Relaxed structures from a DFT study of interstitial Mo inside the layer in free-standing monolayer MoS2 (2H) under 2% biaxial compression

They can include metastable forms and reference structures, such as a clean host or a free molecule. Learned potentials proposed many of the starting structures, and made any amorphous part.

A slab (Mo37S72, charge +2, net moment 2 μB), relaxed in r2SCAN+rVV10:
109
Lattice="18.6531 0 0 -9.3265 16.154 0 0 0 19" pbc="T T F"
S -0.005 2.17 7.715
S -7.451 15.064 7.716
S 7.483 15.088 7.734
S 6.228 1.804 7.92
S 9.327 1.8 7.922
S 12.421 1.805 7.92
S 15.531 1.815 7.945
S 4.677 4.49 7.92
S 7.776 4.489 7.923
S 10.875 4.49 7.922
S 13.974 4.497 7.922
S -1.59 4.563 7.928
S 1.583 4.563 7.922
S -3.115 7.201 7.919
S 0.002 7.208 7.919
S 3.118 7.198 7.922
S 6.223 7.176 7.922
S 9.327 7.171 7.922
S 12.431 7.176 7.922
S -4.647 9.855 7.919
S -1.547 9.876 7.922
S 1.556 9.878 7.921
S 4.658 9.861 7.921
S 7.775 9.853 7.92
S 10.882 9.852 7.922
S -6.17 12.495 7.929
S 6.189 12.511 7.932
S 9.338 12.54 7.945
S -3.083 12.551 7.919
S 0.007 12.562 7.921
S 3.096 12.556 7.918
S -4.584 15.243 7.923
S -1.534 15.254 7.922
S 1.543 15.257 7.921
S 4.604 15.257 7.932
S 3.109 1.795 7.957
Mo 0.027 0.016 8.382
Mo 6.25 0.006 9.503
Mo 9.33 0.005 9.503
Mo 12.407 0.01 9.502
Mo 4.676 2.699 9.502
Mo 7.777 2.696 9.503
Mo 10.875 2.699 9.503
Mo 13.972 2.702 9.503
Mo -1.562 2.766 9.501
Mo 1.538 2.777 9.501
Mo 0.001 5.426 9.502
Mo 3.131 5.409 9.503
Mo 6.224 5.386 9.503
Mo 9.326 5.383 9.503
Mo 12.426 5.387 9.503
Mo 15.521 5.421 9.503
Mo -1.554 8.089 9.503
Mo 1.559 8.091 9.503
Mo 4.67 8.076 9.503
Mo 7.775 8.067 9.503
Mo 10.879 8.066 9.503
Mo 13.987 8.075 9.504
Mo 6.212 10.738 9.503
Mo 9.327 10.748 9.503
Mo 12.455 10.73 9.503
Mo -3.098 10.762 9.503
Mo 0.005 10.771 9.503
Mo 3.108 10.767 9.503
Mo -7.713 13.417 9.501
Mo -4.627 13.441 9.502
Mo 4.638 13.446 9.502
Mo 7.742 13.436 9.501
Mo -1.54 13.457 9.503
Mo 1.552 13.461 9.503
Mo -6.153 16.097 9.501
Mo 6.181 16.139 9.501
Mo 0.026 0.015 10.61
S 3.108 1.794 11.046
S 6.227 1.804 11.085
S 9.327 1.8 11.084
S 12.422 1.805 11.085
S 15.532 1.814 11.059
S 4.676 4.49 11.085
S 7.776 4.488 11.083
S 10.875 4.49 11.084
S 13.975 4.496 11.084
S -1.589 4.561 11.076
S 1.583 4.562 11.081
S -3.115 7.201 11.088
S 0.002 7.207 11.087
S 3.118 7.197 11.084
S 6.223 7.176 11.084
S 9.327 7.171 11.084
S 12.431 7.176 11.085
S -4.647 9.855 11.088
S -1.547 9.876 11.085
S 1.557 9.878 11.085
S 4.658 9.861 11.085
S 7.774 9.854 11.085
S 10.882 9.853 11.084
S -6.171 12.496 11.076
S 6.19 12.512 11.072
S 9.337 12.542 11.059
S -3.084 12.552 11.087
S 0.007 12.562 11.085
S 3.097 12.557 11.087
S -4.585 15.243 11.081
S -1.535 15.255 11.084
S 1.543 15.257 11.085
S 4.606 15.257 11.072
S -0.004 2.167 11.284
S -7.453 15.066 11.285
S 7.484 15.089 11.266

A slab (Mo37S72, charge +2), relaxed in r2SCAN+rVV10:
109
Lattice="18.6531 0 0 -9.3265 16.154 0 0 0 19" pbc="T T F"
S -0.001 2.171 7.768
S -7.447 15.065 7.768
S 7.448 15.069 7.764
S 3.126 1.804 7.945
S 6.234 1.805 7.92
S 9.327 1.801 7.921
S 12.419 1.805 7.92
S 15.528 1.805 7.946
S 4.681 4.495 7.92
S 7.779 4.49 7.92
S 10.875 4.49 7.92
S 13.972 4.495 7.92
S -1.593 4.572 7.928
S 1.593 4.571 7.928
S -3.117 7.201 7.918
S 0 7.208 7.917
S 3.118 7.201 7.917
S 6.224 7.175 7.921
S 9.327 7.171 7.921
S 12.429 7.175 7.921
S -4.648 9.853 7.918
S -1.549 9.874 7.919
S 1.551 9.874 7.919
S 4.649 9.853 7.918
S 7.774 9.851 7.92
S 10.88 9.852 7.92
S -6.163 12.487 7.928
S -3.083 12.549 7.917
S 3.084 12.549 7.917
S 6.165 12.488 7.928
S 9.327 12.544 7.946
S 0 12.559 7.919
S -4.571 15.247 7.928
S 4.572 15.248 7.929
S -1.531 15.252 7.918
S 1.532 15.253 7.918
Mo 0.001 0 8.408
Mo 6.264 0.005 9.502
Mo 9.327 0.005 9.502
Mo 12.39 0.007 9.501
Mo 4.68 2.701 9.501
Mo 7.779 2.699 9.502
Mo 10.874 2.699 9.502
Mo 13.973 2.701 9.501
Mo -1.558 2.775 9.5
Mo 1.558 2.772 9.5
Mo 0 5.434 9.501
Mo 3.138 5.421 9.501
Mo 6.228 5.386 9.502
Mo 9.327 5.384 9.502
Mo 12.425 5.387 9.502
Mo 15.515 5.421 9.501
Mo -1.556 8.089 9.502
Mo 1.557 8.089 9.502
Mo 4.669 8.073 9.502
Mo 7.775 8.066 9.502
Mo 10.878 8.066 9.502
Mo 13.985 8.073 9.502
Mo 6.201 10.725 9.501
Mo 9.327 10.749 9.501
Mo 12.453 10.725 9.502
Mo -3.099 10.761 9.502
Mo 0.001 10.769 9.502
Mo 3.1 10.762 9.502
Mo -7.702 13.416 9.501
Mo -4.62 13.436 9.502
Mo 4.621 13.436 9.501
Mo 7.705 13.42 9.5
Mo -1.542 13.457 9.502
Mo 1.544 13.457 9.502
Mo -6.147 16.116 9.501
Mo 6.149 16.115 9.5
Mo 0.002 0 10.591
S 3.125 1.804 11.056
S 6.233 1.805 11.083
S 9.327 1.801 11.083
S 12.42 1.805 11.083
S 15.528 1.804 11.055
S 4.68 4.495 11.083
S 7.779 4.49 11.083
S 10.875 4.49 11.083
S 13.973 4.495 11.083
S -1.593 4.572 11.074
S 1.593 4.57 11.074
S -3.117 7.201 11.086
S 0.001 7.208 11.086
S 3.118 7.201 11.086
S 6.224 7.175 11.083
S 9.327 7.171 11.083
S 12.429 7.175 11.083
S -4.648 9.853 11.086
S -1.549 9.874 11.085
S 1.551 9.874 11.084
S 4.65 9.853 11.086
S 7.774 9.852 11.083
S 10.88 9.852 11.083
S -6.164 12.487 11.075
S -3.084 12.549 11.086
S 3.085 12.55 11.086
S 6.166 12.489 11.074
S 9.327 12.544 11.056
S 0.001 12.559 11.084
S -4.572 15.248 11.075
S 4.573 15.248 11.073
S -1.531 15.253 11.086
S 1.532 15.253 11.086
S -0.001 2.171 11.232
S -7.447 15.066 11.233
S 7.448 15.069 11.236

A slab (Mo37S72), relaxed in r2SCAN+rVV10:
109
Lattice="18.6531 0 0 -9.3265 16.154 0 0 0 19" pbc="T T F"
S -0.001 2.149 7.69
S -7.466 15.077 7.688
S 7.469 15.081 7.69
S 6.224 1.799 7.92
S 9.327 1.797 7.922
S 12.429 1.799 7.92
S -1.578 4.544 7.93
S 1.578 4.543 7.93
S 4.67 4.49 7.921
S 7.775 4.488 7.921
S 10.878 4.488 7.921
S 13.983 4.49 7.921
S -3.112 7.194 7.918
S 0 7.203 7.915
S 3.113 7.194 7.918
S 6.22 7.177 7.922
S 9.327 7.176 7.921
S 12.433 7.177 7.922
S -4.651 9.86 7.917
S -1.55 9.873 7.918
S 1.551 9.874 7.918
S 4.652 9.861 7.918
S 7.773 9.863 7.921
S 10.881 9.863 7.92
S -6.18 12.514 7.929
S 6.182 12.515 7.93
S -3.088 12.552 7.914
S 0.001 12.559 7.918
S 3.089 12.552 7.915
S -4.602 15.248 7.929
S 4.604 15.249 7.93
S -1.539 15.251 7.917
S 1.54 15.251 7.917
S 3.109 1.794 7.952
S 15.543 1.796 7.952
S 9.327 12.562 7.952
Mo 0.004 0.001 8.402
Mo 6.25 0 9.499
Mo 9.327 -0.001 9.499
Mo 12.404 0 9.499
Mo -1.545 2.747 9.501
Mo 1.543 2.746 9.501
Mo 4.671 2.696 9.5
Mo 7.775 2.695 9.499
Mo 10.878 2.695 9.499
Mo 13.982 2.697 9.5
Mo -3.125 5.412 9.5
Mo 0 5.426 9.5
Mo 3.125 5.412 9.5
Mo 6.222 5.385 9.499
Mo 9.327 5.384 9.499
Mo 12.431 5.385 9.499
Mo -4.663 8.076 9.499
Mo -1.554 8.087 9.499
Mo 1.554 8.088 9.499
Mo 4.664 8.076 9.499
Mo 7.774 8.072 9.499
Mo 10.88 8.072 9.499
Mo -6.201 10.74 9.499
Mo 6.203 10.741 9.5
Mo -3.099 10.764 9.498
Mo 0.001 10.769 9.498
Mo 3.1 10.764 9.499
Mo 9.327 10.759 9.499
Mo -7.72 13.441 9.5
Mo -4.626 13.44 9.499
Mo 4.628 13.44 9.499
Mo 7.721 13.443 9.5
Mo -1.545 13.455 9.498
Mo 1.546 13.455 9.499
Mo -6.176 16.116 9.499
Mo 6.177 16.119 9.5
Mo 0.004 0 10.6
S 3.11 1.794 11.047
S 15.542 1.796 11.048
S 9.327 12.561 11.048
S 6.224 1.798 11.078
S 9.326 1.797 11.076
S 12.428 1.799 11.078
S -1.578 4.545 11.07
S 1.578 4.544 11.071
S 4.671 4.49 11.078
S 7.775 4.488 11.077
S 10.878 4.488 11.077
S 13.983 4.49 11.078
S -3.112 7.195 11.081
S 0 7.203 11.084
S 3.113 7.195 11.081
S 6.22 7.177 11.077
S 9.327 7.176 11.077
S 12.433 7.178 11.076
S -4.651 9.86 11.08
S -1.55 9.874 11.079
S 1.551 9.874 11.08
S 4.652 9.861 11.08
S 7.773 9.863 11.078
S 10.881 9.863 11.078
S -6.179 12.514 11.069
S 6.181 12.515 11.07
S -3.087 12.551 11.083
S 0 12.559 11.079
S 3.089 12.552 11.083
S -4.601 15.247 11.069
S 4.603 15.248 11.069
S -1.539 15.251 11.08
S 1.54 15.251 11.08
S -0.001 2.149 11.312
S -7.464 15.077 11.311
S 7.468 15.081 11.311

A slab (Mo37S72, charge +1, net moment 1 μB), relaxed in r2SCAN+rVV10:
109
Lattice="18.6531 0 0 -9.3265 16.154 0 0 0 19" pbc="T T F"
S -0.001 2.162 7.731
S -7.455 15.071 7.73
S 7.462 15.077 7.728
S 3.119 1.8 7.948
S 6.23 1.802 7.919
S 9.328 1.8 7.919
S 12.426 1.803 7.918
S 15.536 1.802 7.948
S 4.677 4.493 7.919
S 7.778 4.49 7.919
S 10.878 4.49 7.919
S 13.979 4.494 7.919
S -1.584 4.561 7.927
S 1.587 4.558 7.928
S -3.113 7.199 7.916
S 0.002 7.207 7.914
S 3.117 7.199 7.916
S 6.224 7.177 7.919
S 9.328 7.174 7.919
S 12.433 7.177 7.919
S -4.647 9.857 7.915
S -1.548 9.875 7.916
S 1.553 9.875 7.916
S 4.653 9.858 7.916
S 7.775 9.858 7.918
S 10.882 9.858 7.918
S -6.168 12.501 7.927
S 6.176 12.504 7.928
S -3.084 12.551 7.914
S 0.003 12.56 7.916
S 3.089 12.552 7.914
S 9.329 12.553 7.948
S -4.585 15.248 7.927
S 4.591 15.25 7.928
S -1.533 15.253 7.915
S 1.538 15.253 7.916
Mo 0.006 0.003 8.409
Mo 6.259 0.003 9.498
Mo 9.329 0.003 9.498
Mo 12.399 0.004 9.499
Mo 4.677 2.699 9.499
Mo 7.779 2.698 9.498
Mo 10.877 2.699 9.498
Mo 13.978 2.7 9.499
Mo -1.551 2.764 9.5
Mo 1.553 2.761 9.499
Mo -3.13 5.419 9.499
Mo 0.002 5.432 9.499
Mo 3.133 5.418 9.499
Mo 6.227 5.386 9.498
Mo 9.328 5.385 9.498
Mo 12.429 5.387 9.498
Mo -4.664 8.076 9.498
Mo -1.553 8.09 9.498
Mo 1.558 8.09 9.498
Mo 4.668 8.076 9.498
Mo 7.776 8.07 9.498
Mo 10.88 8.069 9.498
Mo -6.198 10.733 9.498
Mo 6.204 10.734 9.498
Mo -3.097 10.763 9.498
Mo 0.002 10.77 9.498
Mo 3.102 10.764 9.498
Mo 9.329 10.754 9.498
Mo -7.708 13.427 9.499
Mo -4.621 13.439 9.499
Mo 4.626 13.439 9.499
Mo 7.715 13.433 9.499
Mo -1.542 13.457 9.498
Mo 1.547 13.457 9.498
Mo -6.159 16.117 9.499
Mo 6.165 16.118 9.499
Mo 0.006 0.003 10.596
S 3.119 1.8 11.05
S 6.231 1.802 11.078
S 9.328 1.8 11.077
S 12.425 1.803 11.079
S 15.536 1.802 11.051
S 4.677 4.494 11.078
S 7.778 4.49 11.078
S 10.878 4.49 11.078
S 13.979 4.494 11.079
S -1.584 4.562 11.071
S 1.588 4.559 11.071
S -3.113 7.2 11.081
S 0.002 7.208 11.083
S 3.117 7.2 11.081
S 6.224 7.177 11.077
S 9.328 7.174 11.078
S 12.433 7.177 11.077
S -4.647 9.857 11.081
S -1.548 9.875 11.08
S 1.553 9.876 11.08
S 4.653 9.858 11.081
S 7.775 9.858 11.079
S 10.882 9.858 11.078
S -6.168 12.5 11.071
S 6.175 12.503 11.07
S -3.083 12.551 11.083
S 0.003 12.56 11.079
S 3.088 12.552 11.083
S 9.329 12.552 11.05
S -4.584 15.248 11.07
S 4.59 15.249 11.07
S -1.533 15.253 11.081
S 1.538 15.253 11.081
S -0.001 2.163 11.269
S -7.454 15.07 11.269
S 7.461 15.076 11.272

A slab (Mo37S72, charge +1, net moment 1 μB), relaxed in HSE06:
109
Lattice="18.5239 0 0 -9.262 16.0422 0 0 0 19" pbc="T T F"
S 0 2.156 7.737
S -7.395 14.96 7.741
S 7.399 14.964 7.739
S 6.189 1.789 7.935
S 9.262 1.786 7.939
S 12.335 1.79 7.934
S -1.576 4.532 7.939
S 1.576 4.53 7.938
S 4.646 4.463 7.932
S 7.725 4.459 7.937
S 10.801 4.459 7.938
S 13.879 4.465 7.935
S 6.18 7.128 7.937
S 9.264 7.124 7.939
S 12.346 7.128 7.941
S -3.094 7.152 7.935
S 0 7.161 7.931
S 3.094 7.152 7.932
S -4.615 9.789 7.939
S -1.539 9.808 7.94
S 1.539 9.808 7.937
S 4.617 9.789 7.933
S 7.72 9.788 7.935
S 10.808 9.788 7.938
S -6.125 12.412 7.946
S 6.128 12.413 7.941
S -3.062 12.463 7.937
S 0 12.472 7.94
S 3.063 12.464 7.932
S -4.551 15.14 7.944
S -1.523 15.145 7.937
S 1.523 15.146 7.935
S 4.553 15.142 7.941
S 3.101 1.788 7.958
S 15.423 1.791 7.957
S 9.264 12.461 7.961
Mo 0.003 0.002 8.417
Mo 6.215 0.003 9.509
Mo 9.263 0.002 9.511
Mo 12.311 0.003 9.506
Mo -1.542 2.744 9.498
Mo 1.542 2.743 9.498
Mo 4.644 2.681 9.503
Mo 7.724 2.679 9.509
Mo 10.801 2.68 9.509
Mo 13.88 2.681 9.504
Mo 6.183 5.349 9.506
Mo 9.262 5.347 9.51
Mo 12.342 5.349 9.51
Mo 0.001 5.394 9.503
Mo 3.11 5.381 9.503
Mo 15.415 5.381 9.506
Mo -4.632 8.02 9.512
Mo -1.544 8.033 9.511
Mo 1.545 8.033 9.508
Mo 4.633 8.02 9.507
Mo 7.721 8.013 9.508
Mo 10.804 8.013 9.511
Mo -3.077 10.689 9.514
Mo 0.001 10.695 9.513
Mo 3.078 10.689 9.509
Mo 6.158 10.659 9.506
Mo 9.263 10.679 9.507
Mo 12.368 10.658 9.511
Mo -7.657 13.334 9.504
Mo -4.59 13.345 9.511
Mo 4.592 13.346 9.505
Mo 7.659 13.336 9.501
Mo -1.532 13.364 9.514
Mo 1.534 13.364 9.511
Mo -6.117 16.005 9.502
Mo 6.119 16.007 9.499
Mo 0.003 0.003 10.574
S 3.096 1.789 11.043
S 15.428 1.789 11.042
S 9.261 12.466 11.046
S 6.185 1.791 11.079
S 9.262 1.788 11.08
S 12.34 1.79 11.078
S -1.573 4.526 11.065
S 1.575 4.526 11.064
S 4.642 4.462 11.076
S 7.722 4.459 11.079
S 10.802 4.458 11.081
S 13.883 4.461 11.078
S -3.092 7.147 11.084
S 3.094 7.147 11.08
S 6.178 7.127 11.078
S 9.261 7.124 11.081
S 12.346 7.126 11.082
S 0.002 7.154 11.083
S -4.618 9.788 11.088
S -1.538 9.805 11.087
S 1.542 9.805 11.084
S 4.62 9.789 11.082
S 7.719 9.79 11.079
S 10.804 9.79 11.082
S -6.13 12.415 11.072
S 6.131 12.416 11.067
S -3.065 12.465 11.09
S 0.002 12.473 11.086
S 3.068 12.465 11.085
S -4.556 15.145 11.071
S -1.524 15.149 11.086
S 1.527 15.148 11.084
S 4.559 15.144 11.066
S 0 2.155 11.257
S -7.398 14.964 11.263
S 7.4 14.968 11.259

A slab (Mo37S72), relaxed in HSE06:
109
Lattice="18.5239 0 0 -9.262 16.0422 0 0 0 19" pbc="T T F"
S 0 2.143 7.698
S -7.407 14.97 7.697
S 7.409 14.972 7.698
S 6.182 1.787 7.929
S 9.262 1.785 7.931
S 12.342 1.787 7.929
S -1.567 4.513 7.939
S 1.568 4.513 7.939
S 4.639 4.46 7.93
S 7.721 4.458 7.931
S 10.803 4.458 7.93
S 13.886 4.461 7.929
S -3.09 7.146 7.927
S 3.091 7.146 7.928
S 6.177 7.129 7.931
S 9.262 7.127 7.931
S 12.348 7.129 7.931
S 0.001 7.154 7.924
S -4.619 9.793 7.927
S -1.539 9.806 7.928
S 1.54 9.806 7.928
S 4.62 9.793 7.928
S 7.719 9.795 7.93
S 10.806 9.795 7.929
S -6.137 12.428 7.939
S 6.139 12.429 7.939
S -3.066 12.465 7.924
S 0.001 12.473 7.928
S 3.068 12.465 7.924
S -4.57 15.143 7.939
S -1.528 15.146 7.927
S 1.529 15.146 7.927
S 4.571 15.144 7.939
S 3.091 1.784 7.961
S 15.434 1.785 7.961
S 9.262 12.473 7.961
Mo 0.002 0.001 8.413
Mo 6.207 0 9.5
Mo 9.263 0 9.5
Mo 12.318 0.001 9.5
Mo -1.535 2.728 9.5
Mo 1.536 2.728 9.501
Mo 4.64 2.679 9.5
Mo 7.722 2.677 9.5
Mo 10.803 2.677 9.5
Mo 13.884 2.679 9.5
Mo 6.18 5.348 9.5
Mo 9.262 5.347 9.5
Mo 12.345 5.348 9.5
Mo -3.103 5.375 9.5
Mo 0.001 5.389 9.5
Mo 3.104 5.375 9.5
Mo -4.63 8.021 9.5
Mo -1.543 8.032 9.5
Mo 1.544 8.032 9.5
Mo 4.631 8.021 9.5
Mo 7.72 8.016 9.5
Mo 10.805 8.016 9.5
Mo -6.158 10.666 9.5
Mo -3.077 10.69 9.5
Mo 0.001 10.695 9.5
Mo 3.078 10.69 9.5
Mo 6.16 10.667 9.5
Mo 9.263 10.684 9.5
Mo -7.667 13.348 9.5
Mo -4.594 13.348 9.5
Mo 4.596 13.348 9.5
Mo 7.668 13.348 9.5
Mo -1.534 13.363 9.5
Mo 1.535 13.363 9.5
Mo -6.132 16.007 9.5
Mo 6.133 16.009 9.5
Mo 0.002 0.001 10.586
S 3.091 1.784 11.039
S 15.433 1.785 11.039
S 9.263 12.473 11.04
S 6.183 1.787 11.071
S 9.262 1.785 11.069
S 12.342 1.787 11.071
S -1.567 4.513 11.061
S 1.568 4.513 11.062
S 4.639 4.46 11.071
S 7.722 4.458 11.07
S 10.803 4.458 11.07
S 13.886 4.46 11.071
S -3.09 7.146 11.073
S 3.091 7.146 11.073
S 6.177 7.128 11.069
S 9.262 7.127 11.07
S 12.348 7.129 11.069
S 0 7.154 11.076
S -4.619 9.793 11.073
S -1.539 9.806 11.073
S 1.54 9.806 11.073
S 4.62 9.793 11.073
S 7.719 9.795 11.071
S 10.806 9.795 11.071
S -6.137 12.428 11.061
S 6.138 12.429 11.062
S -3.066 12.465 11.076
S 0.001 12.473 11.072
S 3.068 12.466 11.076
S -4.57 15.143 11.061
S -1.528 15.146 11.073
S 1.529 15.146 11.073
S 4.571 15.144 11.061
S 0 2.142 11.303
S -7.407 14.971 11.302
S 7.409 14.972 11.302

A slab (Mo37S72, charge +2), relaxed in HSE06:
109
Lattice="18.5239 0 0 -9.262 16.0422 0 0 0 19" pbc="T T F"
S 0.001 2.165 7.777
S -7.386 14.959 7.777
S 7.39 14.959 7.778
S 3.106 1.792 7.95
S 6.192 1.792 7.922
S 9.263 1.788 7.922
S 12.335 1.793 7.922
S 15.42 1.793 7.949
S -1.581 4.54 7.931
S 1.584 4.54 7.931
S 4.649 4.464 7.921
S 7.726 4.459 7.921
S 10.801 4.46 7.921
S 13.877 4.465 7.922
S 6.182 7.126 7.921
S 9.264 7.123 7.921
S 12.345 7.127 7.923
S -3.094 7.152 7.919
S 0.001 7.158 7.919
S 3.097 7.152 7.918
S -4.615 9.786 7.92
S -1.538 9.806 7.921
S 1.54 9.806 7.92
S 4.618 9.786 7.918
S 7.721 9.785 7.922
S 10.806 9.785 7.923
S -6.12 12.402 7.934
S 6.123 12.401 7.932
S -3.062 12.463 7.92
S 0.001 12.472 7.921
S 3.064 12.463 7.919
S -4.538 15.142 7.933
S -1.52 15.147 7.919
S 1.522 15.147 7.919
S 4.541 15.143 7.932
S 9.264 12.456 7.951
Mo 0.002 0 8.431
Mo 6.222 0.006 9.496
Mo 9.263 0.004 9.495
Mo 12.304 0.005 9.495
Mo 4.649 2.683 9.495
Mo 7.727 2.681 9.494
Mo 10.8 2.681 9.494
Mo 13.877 2.683 9.496
Mo -1.546 2.755 9.497
Mo 1.548 2.756 9.497
Mo 6.186 5.349 9.494
Mo 9.263 5.347 9.494
Mo 12.34 5.35 9.495
Mo 0.002 5.397 9.496
Mo 3.117 5.385 9.495
Mo 15.41 5.385 9.496
Mo -1.544 8.033 9.496
Mo 1.547 8.033 9.495
Mo 4.636 8.019 9.494
Mo 7.723 8.011 9.494
Mo 10.804 8.011 9.495
Mo 13.89 8.019 9.496
Mo -3.076 10.687 9.497
Mo 0.001 10.695 9.495
Mo 3.079 10.687 9.495
Mo 6.158 10.651 9.495
Mo 9.263 10.675 9.497
Mo 12.369 10.651 9.497
Mo -7.649 13.325 9.499
Mo -4.587 13.344 9.498
Mo 4.59 13.343 9.496
Mo 7.651 13.324 9.498
Mo -1.531 13.364 9.496
Mo 1.534 13.364 9.495
Mo -6.102 16.004 9.498
Mo 6.105 16.005 9.498
Mo 0.002 0.001 10.58
S 3.107 1.794 11.044
S 15.419 1.794 11.044
S 9.263 12.454 11.046
S 6.193 1.793 11.068
S 9.263 1.789 11.067
S 12.333 1.793 11.068
S -1.582 4.542 11.061
S 1.585 4.542 11.061
S 4.65 4.465 11.068
S 7.726 4.46 11.067
S 10.8 4.46 11.067
S 13.877 4.465 11.069
S 6.182 7.126 11.066
S 9.263 7.122 11.068
S 12.345 7.126 11.068
S -3.094 7.152 11.072
S 0.002 7.159 11.072
S 3.097 7.152 11.071
S -4.614 9.785 11.073
S -1.537 9.806 11.07
S 1.541 9.806 11.069
S 4.617 9.785 11.071
S 7.72 9.783 11.069
S 10.806 9.783 11.07
S -6.119 12.4 11.063
S 6.121 12.4 11.062
S -3.061 12.463 11.073
S 0.002 12.472 11.07
S 3.063 12.462 11.072
S -4.536 15.143 11.062
S -1.519 15.147 11.072
S 1.521 15.147 11.071
S 4.539 15.142 11.061
S 0.002 2.169 11.221
S -7.384 14.958 11.223
S 7.387 14.958 11.221

A slab (Mo37S72, charge -1, net moment 1 μB), relaxed in r2SCAN+rVV10:
109
Lattice="18.6531 0 0 -9.3265 16.154 0 0 0 19" pbc="T T F"
S 0.002 2.1 7.737
S -7.439 15.079 7.683
S 7.433 15.074 7.675
S 3.115 1.793 7.949
S 6.228 1.797 7.922
S 9.327 1.796 7.925
S 12.427 1.797 7.922
S 15.541 1.792 7.95
S -1.575 4.537 7.925
S 1.577 4.537 7.925
S 4.67 4.489 7.924
S 7.776 4.49 7.924
S 10.879 4.49 7.924
S 13.985 4.488 7.925
S -3.11 7.191 7.92
S 0 7.195 7.919
S 3.111 7.191 7.92
S 6.22 7.18 7.925
S 9.327 7.18 7.925
S 12.434 7.179 7.925
S -4.647 9.858 7.92
S -1.548 9.868 7.92
S 1.549 9.868 7.92
S 4.648 9.858 7.921
S 7.774 9.87 7.925
S 10.88 9.871 7.925
S -6.17 12.512 7.926
S -3.084 12.548 7.916
S 3.084 12.547 7.916
S 6.171 12.511 7.927
S 0 12.553 7.92
S -4.593 15.247 7.93
S -1.536 15.246 7.919
S 1.536 15.246 7.919
S 4.593 15.246 7.931
S 9.327 12.581 7.955
Mo 9.32 16.091 8.379
Mo 4.675 2.693 9.5
Mo 7.777 2.695 9.501
Mo 10.878 2.695 9.501
Mo 13.979 2.692 9.501
Mo -1.559 2.754 9.5
Mo 1.561 2.753 9.5
Mo -3.119 5.409 9.501
Mo 0 5.416 9.501
Mo 3.121 5.409 9.501
Mo 6.223 5.386 9.501
Mo 9.327 5.386 9.502
Mo 12.432 5.386 9.501
Mo -4.66 8.075 9.502
Mo -1.553 8.083 9.502
Mo 1.554 8.083 9.502
Mo 4.661 8.075 9.502
Mo 7.773 8.076 9.502
Mo 10.881 8.076 9.502
Mo -6.195 10.742 9.501
Mo 6.196 10.741 9.502
Mo -3.095 10.76 9.501
Mo 0 10.764 9.502
Mo 3.095 10.759 9.502
Mo 9.327 10.771 9.502
Mo -7.694 13.44 9.501
Mo -4.621 13.436 9.501
Mo 4.62 13.435 9.501
Mo 7.695 13.442 9.502
Mo -1.542 13.451 9.501
Mo 1.542 13.451 9.501
Mo -6.162 16.119 9.499
Mo 0 16.15 9.501
Mo 6.164 16.116 9.5
Mo -3.068 16.151 9.5
Mo 3.069 16.151 9.501
Mo 9.321 16.087 10.62
S 9.327 12.581 11.048
S 3.115 1.792 11.051
S 6.228 1.797 11.079
S 9.327 1.796 11.077
S 12.427 1.797 11.08
S 15.541 1.791 11.05
S -1.575 4.536 11.077
S 1.576 4.535 11.077
S 4.67 4.488 11.078
S 7.775 4.489 11.078
S 10.879 4.489 11.078
S 13.985 4.487 11.078
S -3.11 7.19 11.083
S 0 7.195 11.084
S 3.111 7.19 11.083
S 6.22 7.179 11.078
S 9.327 7.18 11.078
S 12.434 7.179 11.078
S -4.648 9.858 11.082
S -1.549 9.869 11.083
S 1.549 9.868 11.083
S 4.648 9.858 11.083
S 7.774 9.87 11.079
S 10.88 9.871 11.078
S -6.17 12.512 11.076
S -3.084 12.548 11.086
S 3.084 12.548 11.086
S 6.17 12.511 11.076
S 0 12.554 11.083
S -4.593 15.247 11.07
S -1.536 15.247 11.083
S 1.536 15.247 11.083
S 4.593 15.247 11.07
S 0.002 2.097 11.263
S -7.437 15.08 11.317
S 7.431 15.075 11.325
